Relaxed structures from a DFT study of CN adsorbed on Ir(111) precovered with 3.9 C per nm²

They can include metastable forms and reference structures, such as a clean host or a free molecule. Learned potentials proposed many of the starting structures, and made any amorphous part.

A slab (C5Ir96N), relaxed in rev-vdW-DF2 with the first 64 atoms held:
102
Lattice="10.9144 0 0 -5.4572 9.4522 0 0 0 27.5" pbc="T T F"
Ir 1.364 0.788 6
Ir 4.093 0.788 6
Ir 6.822 0.788 6
Ir 9.55 0.788 6
Ir 0 3.151 6
Ir 2.729 3.151 6
Ir 5.457 3.151 6
Ir 8.186 3.151 6
Ir -1.364 5.514 6
Ir 1.364 5.514 6
Ir 4.093 5.514 6
Ir 6.822 5.514 6
Ir -2.729 7.877 6
Ir 0 7.877 6
Ir 2.729 7.877 6
Ir 5.457 7.877 6
Ir 0 0 8.228
Ir 2.729 0 8.228
Ir 5.457 0 8.228
Ir 8.186 0 8.228
Ir -1.364 2.363 8.228
Ir 1.364 2.363 8.228
Ir 4.093 2.363 8.228
Ir 6.822 2.363 8.228
Ir -2.729 4.726 8.228
Ir 0 4.726 8.228
Ir 2.729 4.726 8.228
Ir 5.457 4.726 8.228
Ir -4.093 7.089 8.228
Ir -1.364 7.089 8.228
Ir 1.364 7.089 8.228
Ir 4.093 7.089 8.228
Ir 0 1.575 10.456
Ir 2.729 1.575 10.456
Ir 5.457 1.575 10.456
Ir 8.186 1.575 10.456
Ir -1.364 3.938 10.456
Ir 1.364 3.938 10.456
Ir 4.093 3.938 10.456
Ir 6.822 3.938 10.456
Ir -2.729 6.301 10.456
Ir 0 6.301 10.456
Ir 2.729 6.301 10.456
Ir 5.457 6.301 10.456
Ir -4.093 8.665 10.456
Ir -1.364 8.665 10.456
Ir 1.364 8.665 10.456
Ir 4.093 8.665 10.456
Ir 1.364 0.788 12.684
Ir 4.093 0.788 12.684
Ir 6.822 0.788 12.684
Ir 9.55 0.788 12.684
Ir 0 3.151 12.684
Ir 2.729 3.151 12.684
Ir 5.457 3.151 12.684
Ir 8.186 3.151 12.684
Ir -1.364 5.514 12.684
Ir 1.364 5.514 12.684
Ir 4.093 5.514 12.684
Ir 6.822 5.514 12.684
Ir -2.729 7.877 12.684
Ir 0 7.877 12.684
Ir 2.729 7.877 12.684
Ir 5.457 7.877 12.684
Ir 2.738 0.002 14.9
Ir -1.355 2.37 14.899
Ir 1.365 2.365 14.867
Ir 4.092 2.354 14.896
Ir 6.838 2.353 14.925
Ir -2.722 4.728 14.865
Ir 0.002 4.721 14.915
Ir 2.739 4.72 14.923
Ir 5.464 4.731 14.896
Ir -1.335 7.072 14.945
Ir 1.369 7.09 14.915
Ir 4.091 7.087 14.868
Ir 6.825 7.08 14.9
Ir -5.442 9.443 14.923
Ir 0.001 9.445 14.865
Ir 2.728 9.44 14.899
Ir 8.237 1.546 17.075
Ir 2.768 1.551 17.133
Ir -1.339 3.907 17.125
Ir 4.138 3.912 17.07
Ir 5.498 6.279 17.133
Ir -4.048 8.639 17.072
Ir 1.404 8.658 17.125
Ir -0.045 1.542 17.167
Ir 5.463 1.634 17.159
Ir 6.773 3.904 17.159
Ir 1.377 3.98 17.16
Ir 0.047 6.274 17.204
Ir 2.699 6.269 17.16
Ir -2.735 6.357 17.16
Ir -1.416 8.642 17.16
Ir 4.099 8.72 17.167
C 1.384 2.349 18.215
C -2.721 4.715 18.206
C 4.114 7.078 18.215
C 0.013 9.451 18.206
C 0.071 6.258 19.161
N 0.084 6.249 20.334

A slab (C5Ir96N), relaxed in rev-vdW-DF2 with the first 64 atoms held:
102
Lattice="10.9144 0 0 -5.4572 9.4522 0 0 0 27.5" pbc="T T F"
Ir 1.364 0.788 6
Ir 4.093 0.788 6
Ir 6.822 0.788 6
Ir 9.55 0.788 6
Ir 0 3.151 6
Ir 2.729 3.151 6
Ir 5.457 3.151 6
Ir 8.186 3.151 6
Ir -1.364 5.514 6
Ir 1.364 5.514 6
Ir 4.093 5.514 6
Ir 6.822 5.514 6
Ir -2.729 7.877 6
Ir 0 7.877 6
Ir 2.729 7.877 6
Ir 5.457 7.877 6
Ir 0 0 8.228
Ir 2.729 0 8.228
Ir 5.457 0 8.228
Ir 8.186 0 8.228
Ir -1.364 2.363 8.228
Ir 1.364 2.363 8.228
Ir 4.093 2.363 8.228
Ir 6.822 2.363 8.228
Ir -2.729 4.726 8.228
Ir 0 4.726 8.228
Ir 2.729 4.726 8.228
Ir 5.457 4.726 8.228
Ir -4.093 7.089 8.228
Ir -1.364 7.089 8.228
Ir 1.364 7.089 8.228
Ir 4.093 7.089 8.228
Ir 0 1.575 10.456
Ir 2.729 1.575 10.456
Ir 5.457 1.575 10.456
Ir 8.186 1.575 10.456
Ir -1.364 3.938 10.456
Ir 1.364 3.938 10.456
Ir 4.093 3.938 10.456
Ir 6.822 3.938 10.456
Ir -2.729 6.301 10.456
Ir 0 6.301 10.456
Ir 2.729 6.301 10.456
Ir 5.457 6.301 10.456
Ir -4.093 8.665 10.456
Ir -1.364 8.665 10.456
Ir 1.364 8.665 10.456
Ir 4.093 8.665 10.456
Ir 1.364 0.788 12.684
Ir 4.093 0.788 12.684
Ir 6.822 0.788 12.684
Ir 9.55 0.788 12.684
Ir 0 3.151 12.684
Ir 2.729 3.151 12.684
Ir 5.457 3.151 12.684
Ir 8.186 3.151 12.684
Ir -1.364 5.514 12.684
Ir 1.364 5.514 12.684
Ir 4.093 5.514 12.684
Ir 6.822 5.514 12.684
Ir -2.729 7.877 12.684
Ir 0 7.877 12.684
Ir 2.729 7.877 12.684
Ir 5.457 7.877 12.684
Ir 2.736 0.008 14.919
Ir 5.452 0.007 14.883
Ir 1.366 2.367 14.938
Ir 4.1 2.355 14.868
Ir 6.816 2.353 14.923
Ir 9.546 2.356 14.906
Ir -0.006 4.718 14.893
Ir 2.734 4.717 14.909
Ir 5.472 4.715 14.893
Ir 8.183 4.728 14.868
Ir -1.356 7.084 14.9
Ir 1.37 7.093 14.892
Ir 4.091 7.087 14.914
Ir 6.812 7.092 14.912
Ir 2.729 9.449 14.898
Ir -5.455 9.45 14.874
Ir -0.005 6.292 17.037
Ir 2.689 1.562 17.143
Ir 8.19 1.555 17.058
Ir 1.308 3.921 17.138
Ir 6.798 3.915 17.138
Ir 4.124 3.993 17.125
Ir 5.442 6.277 17.064
Ir -0.005 1.619 17.171
Ir 5.501 1.567 17.25
Ir -1.319 3.897 17.153
Ir -2.733 6.348 17.161
Ir 2.759 6.304 17.205
Ir -4.044 8.628 17.17
Ir -1.398 8.594 17.161
Ir 1.43 8.613 17.157
Ir 4.048 8.615 17.165
C 3.997 2.43 18.235
C -2.719 4.709 18.217
C 5.454 9.439 18.224
C 0.026 9.294 18.264
C 2.011 5.388 18.766
N 1.454 4.575 19.452

A slab (C5Ir96N), relaxed in rev-vdW-DF2 with the first 64 atoms held:
102
Lattice="10.9144 0 0 -5.4572 9.4522 0 0 0 27.5" pbc="T T F"
Ir 1.364 0.788 6
Ir 4.093 0.788 6
Ir 6.822 0.788 6
Ir 9.55 0.788 6
Ir 0 3.151 6
Ir 2.729 3.151 6
Ir 5.457 3.151 6
Ir 8.186 3.151 6
Ir -1.364 5.514 6
Ir 1.364 5.514 6
Ir 4.093 5.514 6
Ir 6.822 5.514 6
Ir -2.729 7.877 6
Ir 0 7.877 6
Ir 2.729 7.877 6
Ir 5.457 7.877 6
Ir 0 0 8.228
Ir 2.729 0 8.228
Ir 5.457 0 8.228
Ir 8.186 0 8.228
Ir -1.364 2.363 8.228
Ir 1.364 2.363 8.228
Ir 4.093 2.363 8.228
Ir 6.822 2.363 8.228
Ir -2.729 4.726 8.228
Ir 0 4.726 8.228
Ir 2.729 4.726 8.228
Ir 5.457 4.726 8.228
Ir -4.093 7.089 8.228
Ir -1.364 7.089 8.228
Ir 1.364 7.089 8.228
Ir 4.093 7.089 8.228
Ir 0 1.575 10.456
Ir 2.729 1.575 10.456
Ir 5.457 1.575 10.456
Ir 8.186 1.575 10.456
Ir -1.364 3.938 10.456
Ir 1.364 3.938 10.456
Ir 4.093 3.938 10.456
Ir 6.822 3.938 10.456
Ir -2.729 6.301 10.456
Ir 0 6.301 10.456
Ir 2.729 6.301 10.456
Ir 5.457 6.301 10.456
Ir -4.093 8.665 10.456
Ir -1.364 8.665 10.456
Ir 1.364 8.665 10.456
Ir 4.093 8.665 10.456
Ir 1.364 0.788 12.684
Ir 4.093 0.788 12.684
Ir 6.822 0.788 12.684
Ir 9.55 0.788 12.684
Ir 0 3.151 12.684
Ir 2.729 3.151 12.684
Ir 5.457 3.151 12.684
Ir 8.186 3.151 12.684
Ir -1.364 5.514 12.684
Ir 1.364 5.514 12.684
Ir 4.093 5.514 12.684
Ir 6.822 5.514 12.684
Ir -2.729 7.877 12.684
Ir 0 7.877 12.684
Ir 2.729 7.877 12.684
Ir 5.457 7.877 12.684
Ir 0 -0.001 14.91
Ir 2.734 0.001 14.871
Ir 8.192 0.003 14.915
Ir 4.106 2.34 14.923
Ir 1.362 2.37 14.935
Ir 6.827 2.361 14.91
Ir 9.55 2.361 14.86
Ir 0.011 4.705 14.908
Ir 2.748 4.721 14.904
Ir 5.454 4.719 14.861
Ir 8.174 4.716 14.898
Ir -4.084 7.08 14.915
Ir -1.355 7.105 14.903
Ir 1.361 7.09 14.896
Ir 4.087 7.068 14.907
Ir -0.007 9.451 14.87
Ir 0.028 1.551 17.136
Ir 5.493 1.602 17.144
Ir 8.179 1.556 17.144
Ir 1.393 3.93 17.137
Ir 4.076 3.886 17.142
Ir 6.858 3.933 17.134
Ir -2.68 6.293 17.066
Ir -0.036 6.287 17.057
Ir 4.102 8.598 17.09
Ir 2.701 1.626 17.164
Ir -1.371 4.014 17.156
Ir 2.717 6.333 17.175
Ir 5.467 6.359 17.154
Ir -4.158 8.633 17.162
Ir 1.45 8.632 17.152
Ir -1.358 8.618 17.253
C -1.344 2.385 18.211
C 5.47 4.726 18.213
C 2.619 0.045 18.26
C 5.598 0.04 18.253
C 2.021 5.413 18.759
N 1.505 4.598 19.472

A slab (C5Ir96N), relaxed in rev-vdW-DF2 with the first 64 atoms held:
102
Lattice="10.9144 0 0 -5.4572 9.4522 0 0 0 27.5" pbc="T T F"
Ir 1.364 0.788 6
Ir 4.093 0.788 6
Ir 6.822 0.788 6
Ir 9.55 0.788 6
Ir 0 3.151 6
Ir 2.729 3.151 6
Ir 5.457 3.151 6
Ir 8.186 3.151 6
Ir -1.364 5.514 6
Ir 1.364 5.514 6
Ir 4.093 5.514 6
Ir 6.822 5.514 6
Ir -2.729 7.877 6
Ir 0 7.877 6
Ir 2.729 7.877 6
Ir 5.457 7.877 6
Ir 0 0 8.228
Ir 2.729 0 8.228
Ir 5.457 0 8.228
Ir 8.186 0 8.228
Ir -1.364 2.363 8.228
Ir 1.364 2.363 8.228
Ir 4.093 2.363 8.228
Ir 6.822 2.363 8.228
Ir -2.729 4.726 8.228
Ir 0 4.726 8.228
Ir 2.729 4.726 8.228
Ir 5.457 4.726 8.228
Ir -4.093 7.089 8.228
Ir -1.364 7.089 8.228
Ir 1.364 7.089 8.228
Ir 4.093 7.089 8.228
Ir 0 1.575 10.456
Ir 2.729 1.575 10.456
Ir 5.457 1.575 10.456
Ir 8.186 1.575 10.456
Ir -1.364 3.938 10.456
Ir 1.364 3.938 10.456
Ir 4.093 3.938 10.456
Ir 6.822 3.938 10.456
Ir -2.729 6.301 10.456
Ir 0 6.301 10.456
Ir 2.729 6.301 10.456
Ir 5.457 6.301 10.456
Ir -4.093 8.665 10.456
Ir -1.364 8.665 10.456
Ir 1.364 8.665 10.456
Ir 4.093 8.665 10.456
Ir 1.364 0.788 12.684
Ir 4.093 0.788 12.684
Ir 6.822 0.788 12.684
Ir 9.55 0.788 12.684
Ir 0 3.151 12.684
Ir 2.729 3.151 12.684
Ir 5.457 3.151 12.684
Ir 8.186 3.151 12.684
Ir -1.364 5.514 12.684
Ir 1.364 5.514 12.684
Ir 4.093 5.514 12.684
Ir 6.822 5.514 12.684
Ir -2.729 7.877 12.684
Ir 0 7.877 12.684
Ir 2.729 7.877 12.684
Ir 5.457 7.877 12.684
Ir -0.002 0.006 14.92
Ir 8.195 0.005 14.887
Ir 1.363 2.355 14.899
Ir 4.106 2.353 14.913
Ir 6.839 2.359 14.922
Ir 9.548 2.354 14.878
Ir 0.004 4.719 14.918
Ir 2.739 4.725 14.885
Ir 5.463 4.727 14.869
Ir 8.181 4.718 14.897
Ir -4.076 7.086 14.921
Ir -1.355 7.088 14.897
Ir 1.366 7.092 14.904
Ir 4.095 7.09 14.906
Ir -2.727 9.447 14.873
Ir 0.001 9.45 14.9
Ir 0.061 1.582 17.137
Ir 5.469 1.56 17.06
Ir 1.433 3.949 17.073
Ir 6.865 3.92 17.134
Ir -1.352 4.016 17.145
Ir -2.691 6.286 17.066
Ir 2.721 6.267 17.054
Ir 1.314 8.612 17.144
Ir 2.736 1.632 17.166
Ir 4.052 3.901 17.157
Ir 0.014 6.294 17.223
Ir 5.475 6.35 17.16
Ir -4.127 8.635 17.174
Ir -1.309 8.619 17.154
Ir 4.14 8.597 17.157
Ir 8.16 1.581 17.261
C -1.243 2.443 18.24
C 5.469 4.713 18.212
C -2.696 9.45 18.216
C 2.722 9.298 18.253
C 0.155 6.194 19.172
N 0.264 6.123 20.337
